Relaxed structures from a DFT study of the intrinsic stacking fault on (111) in a random zinc-blende ZnSe0.75Te0.25 alloy

They can include metastable forms and reference structures, such as a clean host or a free molecule. Learned potentials proposed many of the starting structures, and made any amorphous part.

The alloy (54 Se, 18 Te and 72 Zn atoms), relaxed in r2SCAN:
144
Lattice="12.2594 -7.0779 0 0 14.1559 0 0 -2.3593 20.0437" pbc="T T T"
Zn 8.046 -2.283 0.326
Zn 6.124 1.163 0.292
Zn 10.201 -5.875 0.379
Zn 10.238 1.147 0.45
Zn 8.166 4.562 0.432
Zn 4.091 4.73 0.379
Zn 2.042 8.264 0.449
Zn 0.017 11.648 0.437
Zn 4.059 -2.339 0.455
Zn 2.159 1.251 0.454
Zn 0.123 4.802 0.48
Zn 6.004 8.336 0.455
Se 4.023 -2.383 2.937
Te 8.154 -2.331 2.938
Se 2.067 1.188 2.917
Te 6.099 1.197 2.91
Se 10.292 1.191 2.929
Se 8.168 4.658 2.884
Se 0.084 4.788 2.943
Se 4.05 4.753 2.858
Se 2.058 8.264 2.928
Se 6.045 8.269 2.917
Se 0.053 11.711 2.899
Te 10.217 -5.908 2.954
Zn 10.252 5.739 3.626
Zn 6.115 5.889 3.583
Zn 2.014 -1.172 3.737
Zn 0.109 2.443 3.702
Zn 8.043 -4.773 3.835
Zn 10.327 -1.126 3.801
Zn 8.278 2.35 3.766
Zn 3.993 2.463 3.775
Zn 2.093 5.952 3.772
Zn 0.051 9.405 3.77
Zn 4.045 9.441 3.783
Zn 5.987 -1.226 3.862
Se 2.082 -1.214 6.219
Se 8.192 2.253 6.225
Se 4.074 2.36 6.235
Te 10.255 5.828 6.233
Te 6.081 5.92 6.188
Se 0.037 9.371 6.238
Se 8.116 -4.632 6.293
Se 6.098 -1.197 6.31
Se 10.235 -1.158 6.275
Te 0.051 2.402 6.312
Se 2.042 5.954 6.258
Se 4.055 9.484 6.264
Zn 4.072 0.008 7.02
Zn 6.164 3.43 6.978
Zn 10.222 3.357 7.041
Zn 8.184 7.194 7.045
Zn 6.076 -3.532 7.126
Zn 10.137 -3.472 7.137
Zn 8.171 -0.065 7.059
Zn 2.178 3.661 7.149
Zn 0.003 7.057 7.12
Zn 3.981 7.18 7.13
Zn 2.013 10.618 7.066
Zn 0.127 -0.071 7.168
Se 8.187 -0.108 9.541
Se 4.058 -0.022 9.474
Se 2.041 10.617 9.543
Se 6.113 -3.513 9.591
Se 10.233 -3.508 9.616
Se 0.077 0.013 9.634
Te 6.067 3.506 9.588
Te 10.276 3.462 9.64
Se 2.043 3.59 9.6
Se 0.015 7.046 9.597
Se 4.008 7.149 9.605
Te 8.178 7.16 9.643
Zn 4.059 -2.343 10.276
Zn 6.126 0.992 10.325
Zn 2.109 1.223 10.324
Zn 8.178 -2.405 10.438
Zn 0.01 4.72 10.412
Zn 1.995 8.299 10.429
Zn 10.358 -5.822 10.487
Zn 10.198 0.994 10.474
Zn 8.177 4.711 10.531
Zn 3.967 4.831 10.478
Zn 5.994 8.339 10.473
Zn 0.125 11.848 10.499
Te 4.07 -2.402 12.898
Se 8.252 -2.397 12.919
Te 6.184 1.148 12.934
Se 10.225 1.128 12.94
Te 2.029 1.234 12.947
Se 0.004 4.738 12.897
Se 4.035 4.837 12.948
Se 2.02 8.249 12.909
Se 6.109 8.228 12.94
Se 10.218 -5.884 12.964
Se 12.219 4.686 12.973
Se 8.194 4.752 12.98
Zn 6.25 -3.601 13.708
Zn 10.188 3.482 13.74
Zn 6.088 3.668 13.658
Zn 0.007 7.067 13.68
Zn 8.166 7.104 13.731
Zn 12.178 -7.133 13.799
Zn 10.278 -3.534 13.756
Zn 4.058 7.147 13.814
Zn 1.943 10.539 13.811
Zn 8.293 -0.096 13.858
Zn 2.03 3.692 13.85
Zn 4.085 -0.015 13.951
Se 10.266 -3.532 16.234
Se 10.221 3.529 16.221
Se 8.186 7.101 16.213
Te 6.163 -3.535 16.32
Se 0.01 -0.013 16.255
Se 8.193 -0.006 16.33
Se 2.017 3.534 16.333
Te 6.067 3.544 16.264
Te 0.011 7.081 16.305
Se 4.076 7.091 16.305
Se 2.03 10.608 16.276
Se 4.037 -0.013 16.397
Zn 10.229 -5.89 16.949
Zn 12.247 4.703 16.991
Zn 8.254 4.777 16.989
Zn 2.011 1.188 17.138
Zn 3.979 -2.342 17.166
Zn 8.326 -2.32 17.16
Zn 6.121 1.076 17.154
Zn 10.139 1.245 17.182
Zn 0 4.621 17.2
Zn 3.961 4.789 17.2
Zn 6.139 8.142 17.154
Zn 2.134 8.322 17.198
Te 10.238 -5.799 19.553
Se 4.087 -2.377 19.631
Se 8.202 -2.306 19.611
Se 6.103 1.148 19.614
Se 2.075 1.21 19.625
Te 8.097 4.679 19.598
Se 6.052 8.274 19.623
Te 0.063 11.752 19.599
Se 10.215 1.116 19.654
Se 0.026 4.744 19.67
Se 4.03 4.734 19.664
Se 2.086 8.229 19.662

The alloy (54 Se, 18 Te and 72 Zn atoms), relaxed in r2SCAN:
144
Lattice="12.2594 -7.0779 0 0 14.1559 0 2.0432 1.1797 20.0447" pbc="T T T"
Zn 8.049 -2.271 0.327
Zn 6.129 1.171 0.293
Zn 10.239 1.144 0.447
Zn 8.155 4.559 0.432
Zn 12.274 4.574 0.421
Zn 4.095 4.728 0.384
Zn 2.045 8.26 0.446
Zn 10.197 8.284 0.385
Zn 4.057 11.825 0.444
Zn 2.16 1.253 0.455
Zn 0.128 4.8 0.484
Zn 5.996 8.336 0.463
Te 8.154 -2.33 2.94
Se 12.343 -2.29 2.946
Se 2.064 1.186 2.917
Te 6.097 1.199 2.91
Se 10.292 1.188 2.927
Se 12.309 4.633 2.889
Se 8.163 4.654 2.885
Se 4.049 4.75 2.861
Se 2.057 8.26 2.925
Se 6.041 8.269 2.922
Se 4.022 11.774 2.93
Te 10.218 8.247 2.959
Zn 10.248 5.736 3.622
Zn 6.113 5.889 3.583
Zn 12.369 -4.634 3.706
Zn 2.012 12.98 3.732
Zn 10.325 -1.126 3.803
Zn 8.278 2.345 3.765
Zn 12.311 2.328 3.765
Zn 3.989 2.461 3.778
Zn 2.093 5.951 3.775
Zn 4.04 9.443 3.781
Zn 8.043 9.381 3.836
Zn 5.985 -1.224 3.86
Se 8.191 2.249 6.223
Se 12.298 2.296 6.234
Se 4.069 2.362 6.238
Te 10.252 5.83 6.229
Te 6.081 5.925 6.186
Se 2.086 12.94 6.215
Te 12.316 -4.669 6.316
Se 6.1 -1.192 6.309
Se 10.232 -1.153 6.277
Se 2.043 5.954 6.262
Se 4.052 9.483 6.262
Se 8.121 9.521 6.295
Zn 4.073 0.008 7.024
Zn 6.164 3.434 6.959
Zn 10.22 3.357 7.031
Zn 10.139 -3.467 7.138
Zn 8.17 -0.064 7.078
Zn 12.262 -0.019 7.114
Zn 12.389 7.008 7.15
Zn 3.981 7.179 7.136
Zn 8.182 7.192 7.058
Zn 2.014 10.618 7.073
Zn 6.076 10.624 7.107
Zn 2.18 3.666 7.17
Se 4.06 -0.025 9.479
Se 10.235 -3.501 9.616
Se 8.187 -0.11 9.565
Se 12.274 -0.036 9.591
Te 6.065 3.51 9.565
Te 10.267 3.459 9.628
Se 2.047 3.596 9.626
Se 4.009 7.142 9.613
Se 12.338 7.09 9.61
Se 2.044 10.614 9.551
Se 6.111 10.638 9.567
Te 8.167 7.15 9.659
Zn 6.121 1.014 10.322
Zn 2.105 1.217 10.322
Zn 4.074 11.807 10.276
Zn 8.163 -2.425 10.434
Zn 12.266 -2.349 10.436
Zn 1.99 8.286 10.428
Zn 10.216 0.999 10.48
Zn 8.165 4.687 10.542
Zn 3.991 4.825 10.502
Zn 12.371 4.774 10.47
Zn 10.362 8.334 10.456
Zn 5.981 8.355 10.477
Se 8.219 -2.44 12.915
Se 12.252 -2.323 12.927
Se 10.26 1.145 12.947
Te 2.018 1.217 12.942
Te 6.186 1.189 12.93
Se 12.194 4.692 12.94
Se 2.017 8.229 12.907
Se 6.09 8.26 12.944
Se 10.225 8.264 12.925
Te 4.093 11.74 12.899
Se 8.179 4.717 12.993
Se 4.091 4.83 12.978
Zn 8.155 7.096 13.619
Zn 10.257 -3.556 13.745
Zn 8.304 -0.114 13.73
Zn 1.92 10.546 13.723
Zn 12.275 0.005 13.761
Zn 10.189 3.499 13.783
Zn 2.055 3.696 13.788
Zn 6.111 3.66 13.834
Zn 12.158 7.006 13.803
Zn 4.06 7.147 13.824
Zn 6.232 10.551 13.843
Zn 4.107 -0.02 13.907
Se 10.247 -3.524 16.221
Se 12.303 0.008 16.237
Se 2.074 3.57 16.248
Te 8.128 7.077 16.236
Se 4.089 0.004 16.345
Te 8.204 -0.017 16.336
Se 10.208 3.54 16.281
Se 6.076 3.551 16.317
Se 4.059 7.066 16.315
Se 12.257 7.07 16.265
Te 2.031 10.615 16.335
Se 6.148 10.606 16.325
Zn 12.281 -2.343 16.959
Zn 2.03 1.198 16.984
Zn 10.29 8.316 17.012
Zn 10.36 1.231 17.14
Zn 8.151 4.616 17.135
Zn 4.075 4.737 17.147
Zn 8.201 -2.491 17.178
Zn 6.043 1.236 17.16
Zn 12.149 4.774 17.189
Zn 2.044 8.148 17.202
Zn 6.015 8.301 17.191
Zn 4.187 11.844 17.189
Se 8.099 -2.342 19.639
Te 12.282 -2.258 19.561
Te 2.102 1.147 19.597
Se 6.137 1.178 19.627
Se 10.247 1.242 19.599
Se 4.125 4.749 19.629
Se 8.141 4.688 19.599
Te 10.132 8.22 19.614
Se 12.247 4.653 19.659
Se 2.071 8.278 19.672
Se 6.075 8.266 19.658
Se 4.13 11.764 19.659

The alloy (54 Se, 18 Te and 72 Zn atoms), relaxed in r2SCAN:
144
Lattice="12.2594 -7.0779 0 0 14.1559 0 -2.0432 1.1797 20.0445" pbc="T T T"
Zn 8.048 -2.276 0.311
Zn 6.123 1.163 0.289
Zn 10.201 -5.883 0.39
Zn 4.056 -2.331 0.443
Zn 10.242 1.149 0.437
Zn 8.163 4.553 0.433
Zn 4.088 4.727 0.392
Zn 0.012 11.653 0.427
Zn 2.152 1.254 0.464
Zn 0.131 4.804 0.485
Zn 2.044 8.266 0.45
Zn 5.999 8.334 0.46
Te 8.154 -2.331 2.928
Se 2.063 1.187 2.923
Te 6.099 1.195 2.908
Se 10.294 1.188 2.919
Se 4.05 4.749 2.867
Se 8.166 4.651 2.886
Se 0.088 4.789 2.947
Se 2.06 8.264 2.929
Se 6.046 8.268 2.919
Se 0.053 11.71 2.892
Se 4.023 11.772 2.93
Te 10.22 8.241 2.963
Zn 10.251 5.73 3.625
Zn 6.116 5.889 3.584
Zn 0.107 2.446 3.707
Zn 2.015 12.981 3.735
Zn 10.325 -1.129 3.797
Zn 8.281 2.342 3.763
Zn 3.992 2.457 3.778
Zn 2.096 5.954 3.777
Zn 0.049 9.405 3.765
Zn 4.046 9.441 3.784
Zn 8.046 9.384 3.833
Zn 5.987 -1.228 3.859
Se 8.194 2.248 6.222
Se 4.069 2.359 6.238
Te 10.251 5.822 6.23
Te 6.077 5.928 6.188
Se 0.031 9.372 6.234
Se 2.085 12.944 6.217
Se 8.12 -4.629 6.293
Se 6.097 -1.194 6.308
Se 10.23 -1.159 6.273
Te 0.048 2.408 6.316
Se 2.045 5.959 6.262
Se 4.055 9.482 6.265
Zn 4.073 0.007 7.034
Zn 6.165 3.433 6.953
Zn 8.186 7.195 7.042
Zn 8.169 -0.067 7.068
Zn 10.218 3.355 7.051
Zn -0.001 7.056 7.107
Zn 2.011 10.617 7.056
Zn 6.077 10.627 7.117
Zn 10.137 -3.468 7.152
Zn 0.124 -0.072 7.152
Zn 2.176 3.667 7.152
Zn 3.98 7.182 7.154
Se 4.066 -0.026 9.491
Se 2.04 10.612 9.529
Se 6.119 -3.511 9.579
Se 10.235 -3.505 9.635
Se 8.19 -0.114 9.553
Se 0.072 0.011 9.613
Te 6.072 3.51 9.558
Se 2.039 3.597 9.603
Se 0.013 7.038 9.583
Se 4.005 7.148 9.634
Te 8.181 7.156 9.64
Te 10.27 3.459 9.652
Zn 6.139 1.017 10.322
Zn 2.098 1.225 10.3
Zn 4.061 11.794 10.271
Zn 0.011 4.73 10.438
Zn 1.968 8.301 10.429
Zn 10.359 -5.827 10.485
Zn 8.171 -2.412 10.459
Zn 10.213 0.982 10.478
Zn 8.159 4.709 10.536
Zn 3.984 4.806 10.48
Zn 6.006 8.352 10.469
Zn 0.131 11.852 10.479
Se 8.237 -2.41 12.945
Se 10.256 1.119 12.943
Te 1.998 1.241 12.915
Te 6.211 1.198 12.931
Se 0.004 4.76 12.932
Se 4.069 4.791 12.949
Se 1.964 8.26 12.91
Se 6.131 8.251 12.932
Te 4.062 11.716 12.894
Se -0.031 11.772 12.949
Se 10.223 -5.898 12.963
Se 8.17 4.748 12.986
Zn 4.037 7.146 13.65
Zn 10.191 3.494 13.67
Zn 8.174 7.093 13.733
Zn 6.231 -3.597 13.788
Zn 10.283 -3.552 13.75
Zn 8.305 -0.085 13.822
Zn 4.091 -0.009 13.797
Zn 2.036 3.689 13.843
Zn 6.113 3.676 13.827
Zn -0.002 7.065 13.811
Zn 1.919 10.546 13.85
Zn -0.081 14.084 13.817
Se 10.263 -3.536 16.22
Se 8.189 7.094 16.218
Se 6.169 -3.525 16.252
Se 8.231 -0.012 16.28
Te 10.213 3.531 16.3
Se 2 3.557 16.322
Se 6.116 3.577 16.31
Se -0.018 7.043 16.307
Te 4.036 7.091 16.255
Se 2.015 10.599 16.328
Se -0.008 14.147 16.281
Te 4.096 0.001 16.386
Zn 10.217 -5.892 16.98
Zn 8.222 -2.371 16.975
Zn 6.22 8.309 17.013
Zn 6.277 1.247 17.133
Zn -0.01 4.721 17.145
Zn 10.237 1.068 17.197
Zn 1.92 1.239 17.159
Zn 4.055 4.634 17.164
Zn 8.084 4.799 17.162
Zn 1.914 8.298 17.204
Zn 4.09 11.657 17.156
Zn 0.077 11.855 17.196
Te 8.203 -2.268 19.572
Se 2.034 1.179 19.627
Se 6.161 1.245 19.595
Se 0.035 4.747 19.628
Se 4.05 4.688 19.619
Se 8.168 4.658 19.64
Te 6.05 8.212 19.615
Se 4.007 11.808 19.627
Te -1.981 15.297 19.592
Se 10.251 1.204 19.668
Se 1.985 8.265 19.667
Se 0.039 11.769 19.661

The alloy (54 Se, 18 Te and 72 Zn atoms), relaxed in r2SCAN:
144
Lattice="12.2594 -7.0779 0 0 14.1559 0 2.0432 1.1797 20.0452" pbc="T T T"
Zn 6.122 1.179 0.31
Zn 8.047 -2.286 0.366
Zn 10.226 1.121 0.403
Zn 8.18 4.562 0.446
Zn 4.113 4.745 0.369
Zn 10.192 8.273 0.359
Zn 4.041 11.824 0.401
Zn 2.157 1.254 0.466
Zn 12.264 4.571 0.458
Zn 0.125 4.803 0.495
Zn 2.053 8.253 0.456
Zn 6.019 8.351 0.473
Se 2.069 1.186 2.926
Te 6.097 1.205 2.922
Se 10.289 1.18 2.897
Se 12.31 4.635 2.914
Se 8.174 4.656 2.893
Se 4.055 4.754 2.854
Te 10.213 8.243 2.94
Se 2.063 8.257 2.93
Se 6.052 8.275 2.926
Se 4.015 11.774 2.903
Te 8.155 -2.332 2.967
Se 12.343 -2.287 2.953
Zn 10.251 5.742 3.638
Zn 6.118 5.891 3.58
Zn 12.362 -4.637 3.695
Zn 2.019 12.981 3.74
Zn 10.329 -1.121 3.81
Zn 8.288 2.343 3.76
Zn 12.304 2.317 3.755
Zn 3.99 2.468 3.786
Zn 2.099 5.948 3.779
Zn 4.044 9.449 3.773
Zn 5.972 -1.226 3.853
Zn 8.052 9.377 3.851
Se 8.197 2.25 6.219
Se 12.291 2.288 6.227
Se 4.07 2.362 6.247
Te 10.25 5.83 6.242
Te 6.084 5.925 6.183
Se 2.085 12.943 6.222
Te 12.308 -4.671 6.305
Se 6.091 -1.194 6.305
Se 10.233 -1.154 6.282
Se 2.042 5.954 6.265
Se 4.053 9.484 6.254
Se 8.119 9.518 6.307
Zn 4.072 0.008 7.038
Zn 6.17 3.434 6.959
Zn 10.223 3.355 7.043
Zn 10.139 -3.47 7.142
Zn 8.166 -0.064 7.063
Zn 12.262 -0.02 7.122
Zn 3.983 7.181 7.13
Zn 8.18 7.19 7.069
Zn 2.009 10.613 7.055
Zn 6.072 10.626 7.113
Zn 2.172 3.663 7.162
Zn 12.385 7.013 7.157
Se 8.185 -0.106 9.547
Se 4.066 -0.026 9.496
Se 2.039 10.604 9.53
Se 10.233 -3.504 9.621
Se 12.273 -0.032 9.6
Te 6.088 3.521 9.566
Te 10.285 3.46 9.642
Se 2.033 3.593 9.615
Se 4.019 7.139 9.605
Se 12.33 7.105 9.619
Se 6.108 10.64 9.576
Te 8.171 7.151 9.669
Zn 6.136 1.027 10.315
Zn 2.104 1.22 10.319
Zn 4.053 11.791 10.27
Zn 8.165 -2.413 10.42
Zn 12.256 -2.346 10.435
Zn 2.004 8.282 10.418
Zn 10.2 0.995 10.477
Zn 3.984 4.808 10.462
Zn 12.394 4.789 10.463
Zn 10.348 8.339 10.484
Zn 5.989 8.352 10.477
Zn 8.193 4.696 10.552
Se 8.228 -2.412 12.89
Se 12.237 -2.311 12.921
Se 10.237 1.131 12.938
Te 2.017 1.214 12.934
Te 6.19 1.195 12.92
Se 12.235 4.704 12.922
Se 4.072 4.804 12.921
Se 2.031 8.223 12.892
Se 6.105 8.257 12.939
Te 4.057 11.719 12.889
Se 8.215 4.738 12.998
Se 10.196 8.273 12.956
Zn 12.272 2.333 13.646
Zn 6.229 -1.275 13.737
Zn 6.147 5.912 13.678
Zn 8.141 9.425 13.741
Zn 12.141 -4.622 13.771
Zn 10.202 -1.189 13.769
Zn 8.314 2.412 13.827
Zn 4.108 2.51 13.824
Zn 2.023 5.911 13.751
Zn 10.244 5.917 13.757
Zn 4.057 9.288 13.841
Zn 1.945 12.91 13.86
Se 12.238 -4.7 16.222
Se 10.194 -1.213 16.243
Se 2.051 5.884 16.233
Se 10.258 5.911 16.241
Se 8.172 9.451 16.228
Te 6.113 -1.19 16.335
Te 12.274 2.344 16.271
Se 4.069 2.409 16.288
Se 8.195 2.369 16.309
Te 6.139 5.911 16.299
Se 4.077 9.407 16.323
Se 2.007 12.975 16.315
Zn 12.262 -2.342 16.961
Zn 2.033 1.196 16.979
Zn 10.198 8.264 16.968
Zn 10.139 1.097 17.134
Zn 6.111 1.308 17.143
Zn 8.303 4.694 17.143
Zn 8.257 -2.429 17.162
Zn 3.989 4.691 17.184
Zn 12.248 4.806 17.184
Zn 2.131 8.165 17.185
Zn 6.152 8.38 17.181
Zn 3.962 11.726 17.182
Se 8.109 -2.33 19.633
Te 12.282 -2.255 19.569
Te 2.11 1.135 19.6
Se 6.137 1.196 19.617
Se 10.199 1.207 19.599
Se 8.172 4.699 19.611
Te 10.122 8.207 19.584
Se 12.264 4.646 19.657
Se 4.122 4.752 19.66
Se 2.09 8.276 19.66
Se 6.105 8.293 19.657
Se 4.086 11.744 19.658

The alloy (54 Se, 18 Te and 72 Zn atoms), relaxed in r2SCAN:
144
Lattice="12.2594 -7.0779 0 0 14.1559 0 -2.0432 1.1797 20.0445" pbc="T T T"
Zn 8.037 -2.274 0.299
Zn 6.107 1.181 0.302
Zn 10.208 -5.889 0.405
Zn 4.033 -2.321 0.449
Zn 10.231 1.131 0.446
Zn 2.163 1.251 0.44
Zn 8.183 4.561 0.393
Zn 4.096 4.732 0.425
Zn 2.051 8.25 0.409
Zn 0.142 4.8 0.492
Zn 6.001 8.353 0.472
Zn 0.015 11.649 0.467
Te 8.149 -2.331 2.922
Se 2.069 1.187 2.909
Te 6.091 1.202 2.917
Se 10.287 1.181 2.923
Se 8.174 4.652 2.858
Se 4.05 4.752 2.89
Se 2.062 8.257 2.901
Se 6.044 8.275 2.925
Se 0.051 11.713 2.921
Se 4.013 11.779 2.933
Se 0.09 4.792 2.952
Te 10.218 8.239 2.974
Zn 10.243 5.73 3.639
Zn 6.129 5.89 3.576
Zn 0.114 2.444 3.698
Zn 2.014 12.99 3.747
Zn 10.32 -1.133 3.799
Zn 8.278 2.35 3.758
Zn 3.985 2.458 3.793
Zn 2.093 5.96 3.785
Zn 0.054 9.393 3.755
Zn 4.035 9.443 3.776
Zn 8.044 9.388 3.839
Zn 5.983 -1.226 3.856
Se 8.195 2.254 6.217
Te 10.251 5.825 6.244
Te 6.091 5.928 6.181
Se 0.037 9.363 6.225
Se 2.087 12.944 6.227
Se 8.119 -4.633 6.299
Se 6.096 -1.194 6.306
Se 10.23 -1.158 6.274
Te 0.054 2.407 6.308
Se 4.073 2.361 6.252
Se 2.043 5.956 6.269
Se 4.053 9.482 6.257
Zn 4.075 0.008 7.041
Zn 6.17 3.439 6.962
Zn 10.227 3.351 7.04
Zn 10.14 -3.471 7.14
Zn 8.167 -0.061 7.061
Zn -0.001 7.054 7.119
Zn 3.987 7.178 7.132
Zn 8.186 7.196 7.067
Zn 2.01 10.611 7.058
Zn 6.073 10.626 7.114
Zn 0.127 -0.067 7.156
Zn 2.175 3.663 7.163
Se 8.18 -0.1 9.546
Se 4.064 -0.021 9.499
Se 2.035 10.599 9.532
Se 6.106 -3.513 9.577
Se 10.231 -3.505 9.619
Se 0.074 0.022 9.619
Te 6.082 3.53 9.569
Te 10.29 3.458 9.638
Se 2.032 3.591 9.616
Se 0.007 7.04 9.597
Se 4.014 7.134 9.608
Te 8.177 7.158 9.668
Zn 6.133 1.037 10.318
Zn 2.101 1.221 10.325
Zn 4.048 11.794 10.262
Zn 8.166 -2.407 10.421
Zn -0.004 4.726 10.432
Zn 1.996 8.274 10.418
Zn 10.36 -5.817 10.485
Zn 10.197 0.994 10.475
Zn 8.198 4.698 10.538
Zn 3.974 4.806 10.478
Zn 5.986 8.351 10.47
Zn 0.136 11.865 10.471
Se 8.241 -2.402 12.89
Se 10.241 1.131 12.935
Te 2.012 1.221 12.943
Te 6.186 1.21 12.924
Se -0.014 4.755 12.92
Se 4.053 4.796 12.94
Se 2.015 8.208 12.893
Se 6.102 8.25 12.928
Te 4.044 11.73 12.878
Se -0.019 11.785 12.933
Se 10.226 -5.884 12.956
Se 8.228 4.733 12.982
Zn 6.15 5.89 13.648
Zn 6.223 -1.269 13.709
Zn 0.009 9.415 13.656
Zn 8.158 9.414 13.689
Zn 10.235 -1.184 13.768
Zn 8.322 2.41 13.825
Zn -0.105 2.466 13.819
Zn 2.004 5.903 13.79
Zn 10.243 5.917 13.762
Zn 4.039 9.292 13.799
Zn 4.095 2.499 13.857
Zn 1.941 12.929 13.878
Se 8.206 -4.729 16.161
Se 10.265 -1.196 16.244
Se 10.246 5.907 16.249
Te 6.103 -1.19 16.303
Se 1.991 -1.144 16.338
Se -0.004 2.404 16.284
Se 4.048 2.387 16.326
Se 8.215 2.357 16.309
Se 2.015 5.876 16.283
Te 6.148 5.867 16.26
Te 0.003 9.434 16.283
Se 4.041 9.42 16.271
Zn 10.221 -5.898 16.981
Zn 8.297 -2.429 17.001
Zn 6.142 8.376 17.002
Zn 2.014 1.203 17.111
Zn 6.131 1.311 17.127
Zn -0.001 4.728 17.141
Zn 10.146 1.094 17.18
Zn 3.984 4.694 17.162
Zn 8.307 4.671 17.168
Zn 2.119 8.174 17.188
Zn 3.942 11.735 17.152
Zn -0.018 11.895 17.192
Te 8.216 -2.274 19.599
Se 2.051 1.174 19.594
Se 6.127 1.254 19.596
Se 8.208 4.631 19.648
Se 4.043 4.707 19.624
Se 0.052 4.754 19.63
Te 6.044 8.237 19.609
Se 3.974 11.831 19.627
Te -1.979 15.286 19.599
Se 10.234 1.195 19.657
Se 2.023 8.249 19.661
Se 0.018 11.769 19.662

The alloy (54 Se, 18 Te and 72 Zn atoms), relaxed in r2SCAN:
144
Lattice="12.2594 -7.0779 0 0 14.1559 0 0 -2.3593 20.0439" pbc="T T T"
Zn 6.118 1.178 0.254
Zn 10.192 -5.872 0.401
Zn 8.05 -2.281 0.366
Zn 8.178 4.549 0.446
Zn 4.095 4.738 0.409
Zn 6.01 8.36 0.416
Zn 0.01 11.628 0.421
Zn 4.04 -2.335 0.464
Zn 10.238 1.116 0.452
Zn 2.157 1.259 0.465
Zn 0.129 4.809 0.452
Zn 2.045 8.249 0.46
Se 4.013 -2.385 2.942
Se 2.069 1.189 2.926
Te 6.095 1.203 2.885
Se 10.291 1.177 2.928
Se 8.174 4.65 2.892
Se 0.085 4.792 2.924
Se 4.051 4.751 2.879
Se 2.058 8.255 2.932
Se 6.047 8.276 2.889
Se 0.051 11.705 2.891
Te 10.213 -5.91 2.971
Te 8.154 -2.335 2.967
Zn 10.256 5.733 3.632
Zn 6.121 5.899 3.571
Zn 2.007 -1.173 3.741
Zn 0.108 2.451 3.694
Zn 8.036 -4.781 3.849
Zn 10.333 -1.132 3.81
Zn 8.276 2.338 3.762
Zn 3.996 2.458 3.787
Zn 2.089 5.947 3.78
Zn 0.049 9.4 3.765
Zn 4.048 9.435 3.777
Zn 5.978 -1.216 3.854
Se 2.081 -1.212 6.223
Se 8.193 2.252 6.22
Se 4.073 2.361 6.247
Te 10.253 5.828 6.239
Te 6.088 5.932 6.177
Se 0.035 9.369 6.234
Se 8.116 -4.635 6.306
Se 6.092 -1.188 6.305
Se 10.234 -1.154 6.282
Te 0.05 2.411 6.305
Se 2.042 5.955 6.265
Se 4.056 9.481 6.257
Zn 4.07 0.009 7.038
Zn 6.168 3.44 6.958
Zn 10.222 3.355 7.044
Zn 6.073 -3.525 7.113
Zn 10.138 -3.468 7.14
Zn 8.165 -0.062 7.064
Zn 0.003 7.057 7.123
Zn 3.986 7.177 7.132
Zn 8.186 7.192 7.068
Zn 2.013 10.614 7.058
Zn 0.124 -0.063 7.157
Zn 2.173 3.664 7.158
Se 8.177 -0.105 9.548
Se 4.059 -0.028 9.496
Se 2.042 10.598 9.533
Se 6.111 -3.511 9.576
Se 10.231 -3.499 9.619
Se 0.069 0.024 9.62
Te 6.08 3.522 9.566
Te 10.286 3.455 9.643
Se 2.029 3.593 9.611
Se 0.015 7.041 9.6
Se 4.021 7.132 9.607
Te 8.178 7.152 9.669
Zn 4.053 -2.366 10.272
Zn 6.125 1.029 10.317
Zn 2.099 1.223 10.315
Zn 8.167 -2.409 10.43
Zn 12.256 -2.349 10.439
Zn 2.007 8.273 10.42
Zn 10.354 -5.807 10.486
Zn 10.198 0.987 10.469
Zn 8.19 4.693 10.541
Zn 3.974 4.803 10.474
Zn 5.991 8.355 10.466
Zn 0.139 11.863 10.464
Te 4.061 -2.432 12.89
Se 8.239 -2.404 12.903
Se 12.24 -2.315 12.93
Se 10.239 1.113 12.927
Te 2.014 1.231 12.931
Te 6.174 1.198 12.923
Se 12.248 4.704 12.922
Se 4.051 4.796 12.935
Se 2.032 8.207 12.895
Se 6.106 8.266 12.926
Se 10.212 -5.857 12.956
Se 8.21 4.735 12.984
Zn 6.131 5.917 13.644
Zn 0.009 9.399 13.629
Zn 8.143 -4.729 13.737
Zn 6.235 -1.272 13.743
Zn 10.241 5.934 13.705
Zn 12.16 -4.608 13.815
Zn 10.222 -1.197 13.799
Zn 8.319 2.395 13.794
Zn 2.007 5.901 13.793
Zn 4.05 9.288 13.827
Zn 1.958 -1.217 13.85
Zn 4.096 2.504 13.862
Se 8.173 -4.711 16.223
Se 10.248 5.943 16.174
Te 0.002 9.403 16.249
Te 6.128 -1.195 16.341
Se 10.241 -1.228 16.283
Se 2.032 -1.125 16.304
Se 8.212 2.334 16.271
Se 0.016 2.403 16.279
Se 4.058 2.398 16.334
Se 2.016 5.865 16.286
Te 6.111 5.914 16.257
Se 4.057 9.41 16.306
Zn 10.223 -5.874 16.951
Zn 8.298 4.681 17
Zn 12.252 4.823 17.03
Zn 8.287 -2.431 17.149
Zn 2.034 1.21 17.128
Zn 6.128 1.315 17.14
Zn 0.003 4.722 17.148
Zn 6.134 8.379 17.147
Zn 3.951 -2.426 17.157
Zn 10.141 1.08 17.171
Zn 3.984 4.695 17.195
Zn 2.121 8.162 17.186
Te 10.232 -5.802 19.561
Se 4.072 -2.381 19.627
Se 8.194 -2.327 19.609
Se 10.21 1.072 19.65
Se 2.091 1.214 19.622
Se 6.101 1.188 19.61
Te 8.103 4.662 19.607
Se 0.034 4.757 19.635
Se 6.049 8.329 19.622
Te 0.058 11.759 19.635
Se 4.036 4.726 19.665
Se 2.082 8.2 19.658
